Relaxed structures: F-43m CdS(100) on Fd-3m ZnGa2O4(100)

2 cells of CdS(100) on 1 of ZnGa2O4(100), with [001] along [011]; the film is strained by +0.4% and +0.4% in the plane and −0.6% along its normal. The learned potential PET-MAD placed the film on the substrate, for up to three pairs of terminations. DFT then relaxed up to 6 Å on each side of the interface, with the rest of the substrate held and the rest of the film rigid, and the same atoms of each slab alone.

The interface (16 Cd, 18 Ga, 36 O, 16 S and 9 Zn atoms), relaxed in r2SCAN+rVV10:
95
Lattice="5.8848 0 0 0 5.8848 0 0 0 56" pbc="T T F"
O 1.43 2.676 6.669
O 4.224 3.878 6.688
Ga 5.842 3.439 7.032
Zn 2.922 2.997 7.725
O 5.827 1.24 8.827
O 0.058 4.543 8.778
Ga 1.42 0.058 9.029
O 2.95 1.308 8.951
O 2.896 4.616 9.033
Ga 4.431 5.833 8.975
Zn 0.006 2.873 9.955
O 4.273 5.873 10.934
O 1.605 0.027 10.963
Ga 2.963 1.48 10.988
Ga 2.927 4.418 11.006
O 1.61 2.937 11.085
O 4.279 2.945 11.081
Zn 5.872 0.001 12.07
O 2.942 1.605 12.982
O 2.942 4.279 12.982
Ga 1.471 2.942 13.077
Ga 4.414 2.942 13.077
O 0 1.605 13.172
O 0 4.279 13.172
Zn 2.942 0 14.118
O 1.337 2.942 15.063
O 4.548 2.942 15.063
Ga 0 1.471 15.158
Ga 0 4.414 15.158
O 1.337 0 15.253
O 4.548 0 15.253
Zn 2.942 2.942 16.198
O 0 1.337 17.144
O 0 4.548 17.144
Ga 1.471 0 17.238
Ga 4.414 0 17.238
O 2.942 1.337 17.334
O 2.942 4.548 17.334
Zn 0 2.942 18.279
O 1.605 0 19.224
O 4.279 0 19.224
Ga 2.942 1.471 19.319
Ga 2.942 4.414 19.319
O 1.605 2.942 19.414
O 4.279 2.942 19.414
Zn 0.003 0.064 20.345
O 2.946 1.615 21.313
O 2.944 4.27 21.299
Ga 1.474 2.926 21.411
Ga 4.42 2.943 21.382
O 0.02 4.285 21.391
O 0.002 1.633 21.537
Zn 3.019 5.883 22.419
Ga 0.002 4.528 23.279
O 1.281 3.038 23.427
O 4.554 3.053 23.386
O 4.628 0 23.496
O 1.385 0.006 23.577
Ga 5.78 1.521 23.602
Zn 2.97 3.154 24.544
Ga 1.94 0.233 25.394
O 3.029 1.639 25.698
S 0.04 1.301 26.002
O 2.698 4.549 25.981
Cd 4.258 5.761 27.243
Cd 1.75 2.86 27.291
S 5.859 4.235 28.589
S 2.929 1.274 28.893
Cd 4.466 2.811 30.184
Cd 1.373 5.648 30.187
S 5.865 1.288 31.637
S 2.922 4.231 31.637
Cd 1.451 2.76 33.094
Cd 4.393 5.702 33.094
S 2.922 1.288 34.551
S 5.865 4.231 34.551
Cd 4.393 2.76 36.008
Cd 1.451 5.702 36.008
S 5.865 1.288 37.465
S 2.922 4.231 37.465
Cd 1.451 2.76 38.921
Cd 4.393 5.702 38.921
S 2.922 1.288 40.378
S 5.865 4.231 40.378
Cd 4.393 2.76 41.835
Cd 1.451 5.702 41.835
S 5.865 1.288 43.292
S 2.922 4.231 43.292
Cd 1.432 2.745 44.745
Cd 4.401 5.72 44.734
S 2.941 1.303 46.204
S 5.871 4.253 46.201
Cd 4.088 3.128 47.602
Cd 1.808 5.402 47.596
S 2.817 4.136 49.345

The strained slab of F-43m CdS(100) alone (16 Cd and 16 S atoms), relaxed in r2SCAN+rVV10:
32
Lattice="5.8848 0 0 0 5.8848 0 0 0 38.4" pbc="T T F"
S 0.082 1.193 7.322
Cd 4.696 0.186 9.063
Cd 1.089 2.459 9.068
S 2.91 1.312 10.463
S 5.843 4.247 10.459
Cd 4.379 2.78 11.93
Cd 1.463 5.689 11.917
S 5.863 1.297 13.37
S 2.921 4.239 13.37
Cd 1.449 2.768 14.827
Cd 4.392 5.71 14.827
S 2.921 1.297 16.284
S 5.863 4.239 16.284
Cd 4.392 2.768 17.741
Cd 1.449 5.71 17.741
S 5.863 1.297 19.198
S 2.921 4.239 19.198
Cd 1.449 2.768 20.655
Cd 4.392 5.71 20.655
S 2.921 1.297 22.111
S 5.863 4.239 22.111
Cd 4.392 2.768 23.568
Cd 1.449 5.71 23.568
S 5.863 1.297 25.025
S 2.921 4.239 25.025
Cd 1.43 2.753 26.478
Cd 4.4 5.728 26.467
S 2.939 1.312 27.937
S 5.87 4.261 27.934
Cd 4.086 3.136 29.335
Cd 1.807 5.41 29.329
S 2.815 4.145 31.078

The interface (16 Cd, 18 Ga, 36 O, 16 S and 9 Zn atoms), relaxed in r2SCAN+rVV10:
95
Lattice="5.8848 0 0 0 5.8848 0 0 0 57.6" pbc="T T F"
O 1.332 3.342 7.25
O 4.409 5.254 7.638
Ga 5.814 4.226 7.722
Zn 2.412 2.984 8.718
Ga 4.343 5.882 9.439
O 5.83 1.241 9.568
O 2.846 1.336 9.656
O 0.041 4.487 9.654
O 2.821 4.586 9.794
Ga 1.335 0.024 9.884
Zn 5.871 2.815 10.72
O 4.246 0.009 11.599
O 1.597 0.03 11.762
Ga 2.969 1.47 11.751
O 1.618 2.926 11.836
O 4.271 2.94 11.835
Ga 2.954 4.426 11.752
Zn 5.804 0 12.796
O 2.942 1.605 13.731
O 2.942 4.279 13.731
Ga 1.471 2.942 13.826
Ga 4.414 2.942 13.826
O 0 1.605 13.921
O 0 4.279 13.921
Zn 2.942 0 14.866
O 1.337 2.942 15.811
O 4.548 2.942 15.811
Ga 0 1.471 15.906
Ga 0 4.414 15.906
O 1.337 0 16.001
O 4.548 0 16.001
Zn 2.942 2.942 16.947
O 0 1.337 17.892
O 0 4.548 17.892
Ga 1.471 0 17.987
Ga 4.414 0 17.987
O 2.942 1.337 18.082
O 2.942 4.548 18.082
Zn 0 2.942 19.027
O 1.605 0 19.972
O 4.279 0 19.972
Ga 2.942 1.471 20.067
Ga 2.942 4.414 20.067
O 1.605 2.942 20.162
O 4.279 2.942 20.162
Zn 0.002 5.816 21.102
O 2.947 1.623 22.047
Ga 4.42 2.943 22.143
O 2.949 4.268 22.052
O 0.008 1.595 22.152
Ga 1.459 2.974 22.152
O 5.862 4.25 22.29
Zn 3.068 0.001 23.135
Ga 0.031 1.34 24.041
O 1.281 2.86 24.135
O 4.546 2.822 24.181
O 1.429 5.847 24.243
O 4.631 0.002 24.299
Ga 5.782 4.355 24.426
Zn 2.893 2.588 25.244
Ga 1.872 5.589 26.086
O 0.341 4.61 26.279
O 2.037 1.416 26.566
S 3.338 4.151 26.934
Cd 5.267 5.12 28.151
Cd 2.274 2.403 28.452
S 3.933 0.872 29.653
S 0.82 3.874 29.838
Cd 5.282 2.316 31.228
Cd 2.433 5.342 31.169
S 0.915 0.889 32.644
S 3.857 3.831 32.644
Cd 2.386 2.36 34.101
Cd 5.328 5.302 34.101
S 3.857 0.889 35.558
S 0.915 3.831 35.558
Cd 5.328 2.36 37.015
Cd 2.386 5.302 37.015
S 0.915 0.889 38.472
S 3.857 3.831 38.472
Cd 2.386 2.36 39.928
Cd 5.328 5.302 39.928
S 3.857 0.889 41.385
S 0.915 3.831 41.385
Cd 5.328 2.36 42.842
Cd 2.386 5.302 42.842
S 0.915 0.889 44.299
S 3.857 3.831 44.299
Cd 2.394 2.378 45.741
Cd 5.309 5.288 45.752
S 3.864 0.911 47.208
S 0.934 3.846 47.211
Cd 5.686 2.059 48.603
Cd 2.081 5.671 48.609
S 0.809 0.794 50.352

The interface (16 Cd, 18 Ga, 36 O, 16 S and 9 Zn atoms), relaxed in r2SCAN+rVV10:
95
Lattice="5.8848 0 0 0 5.8848 0 0 0 56" pbc="T T F"
O 1.332 3.342 7.48
O 4.409 5.254 7.868
Ga 5.814 4.226 7.952
Zn 2.412 2.984 8.948
Ga 4.343 5.882 9.669
O 5.83 1.241 9.798
O 2.846 1.336 9.886
O 0.041 4.487 9.884
O 2.821 4.586 10.024
Ga 1.335 0.024 10.114
Zn 5.871 2.815 10.95
O 4.246 0.009 11.829
O 1.597 0.03 11.992
Ga 2.969 1.47 11.981
Ga 2.954 4.426 11.982
O 1.618 2.926 12.066
O 4.271 2.94 12.065
Zn 5.804 0 13.026
O 2.942 1.605 13.961
O 2.942 4.279 13.961
Ga 1.471 2.942 14.056
Ga 4.414 2.942 14.056
O 0 1.605 14.151
O 0 4.279 14.151
Zn 2.942 0 15.096
O 1.337 2.942 16.041
O 4.548 2.942 16.041
Ga 0 1.471 16.136
Ga 0 4.414 16.136
O 1.337 0 16.231
O 4.548 0 16.231
Zn 2.942 2.942 17.177
O 0 1.337 18.122
O 0 4.548 18.122
Ga 1.471 0 18.217
Ga 4.414 0 18.217
O 2.942 1.337 18.312
O 2.942 4.548 18.312
Zn 0 2.942 19.257
O 1.605 0 20.203
O 4.279 0 20.203
Ga 2.942 1.471 20.297
Ga 2.942 4.414 20.297
O 1.605 2.942 20.392
O 4.279 2.942 20.392
Zn 0.001 5.824 21.324
O 2.952 1.609 22.275
O 2.944 4.279 22.292
O 5.873 1.608 22.369
Ga 1.482 2.941 22.379
Ga 4.405 2.958 22.367
O 0.007 4.24 22.502
Zn 3.018 0.009 23.434
Ga 5.839 1.369 24.248
O 1.326 2.833 24.368
O 4.536 2.858 24.416
O 1.347 0.034 24.487
Ga 5.862 4.346 24.537
O 4.634 5.837 24.497
Zn 2.904 2.628 25.577
O 0.334 4.46 26.389
Ga 1.562 5.819 26.409
O 2.988 1 26.556
Cd 4.548 5.571 27.276
S 2.882 3.842 27.815
S 0.395 1.271 28.102
Cd 4.388 2.473 29.298
Cd 1.507 5.338 29.516
S 3.078 0.936 30.856
S 0.041 3.83 30.865
Cd 1.579 2.402 32.307
Cd 4.521 5.345 32.307
S 0.108 0.931 33.764
S 3.05 3.873 33.764
Cd 4.521 2.402 35.221
Cd 1.579 5.345 35.221
S 3.05 0.931 36.678
S 0.108 3.873 36.678
Cd 1.579 2.402 38.135
Cd 4.521 5.345 38.135
S 0.108 0.931 39.591
S 3.05 3.873 39.591
Cd 4.521 2.402 41.048
Cd 1.579 5.345 41.048
S 3.05 0.931 42.505
S 0.108 3.873 42.505
Cd 1.579 2.402 43.962
Cd 4.521 5.345 43.962
S 0.119 0.938 45.403
S 3.044 3.862 45.402
Cd 4.52 2.399 46.879
Cd 1.576 5.337 46.879
S 3.228 0.746 48.355
S 5.824 4.037 48.363
Cd 1.585 2.392 48.554

The strained slab of F-43m CdS(100) alone (16 Cd and 16 S atoms), relaxed in r2SCAN+rVV10:
32
Lattice="5.8848 0 0 0 5.8848 0 0 0 34.56" pbc="T T F"
Cd 4.534 5.355 6.86
S 0.293 1.115 7.06
S 2.888 3.71 7.052
Cd 4.525 2.408 8.536
Cd 1.584 5.346 8.535
S 3.068 0.922 10.012
S 0.108 3.882 10.013
Cd 1.586 2.4 11.453
Cd 4.528 5.342 11.453
S 0.114 0.929 12.91
S 3.057 3.871 12.91
Cd 4.528 2.4 14.367
Cd 1.586 5.342 14.367
S 3.057 0.929 15.823
S 0.114 3.871 15.823
Cd 1.586 2.4 17.28
Cd 4.528 5.342 17.28
S 0.114 0.929 18.737
S 3.057 3.871 18.737
Cd 4.528 2.4 20.194
Cd 1.586 5.342 20.194
S 3.057 0.929 21.651
S 0.114 3.871 21.651
Cd 1.586 2.4 23.108
Cd 4.528 5.342 23.108
S 0.126 0.935 24.549
S 3.051 3.86 24.548
Cd 4.527 2.396 26.025
Cd 1.583 5.334 26.024
S 3.235 0.744 27.501
S 5.83 4.035 27.508
Cd 1.591 2.389 27.7
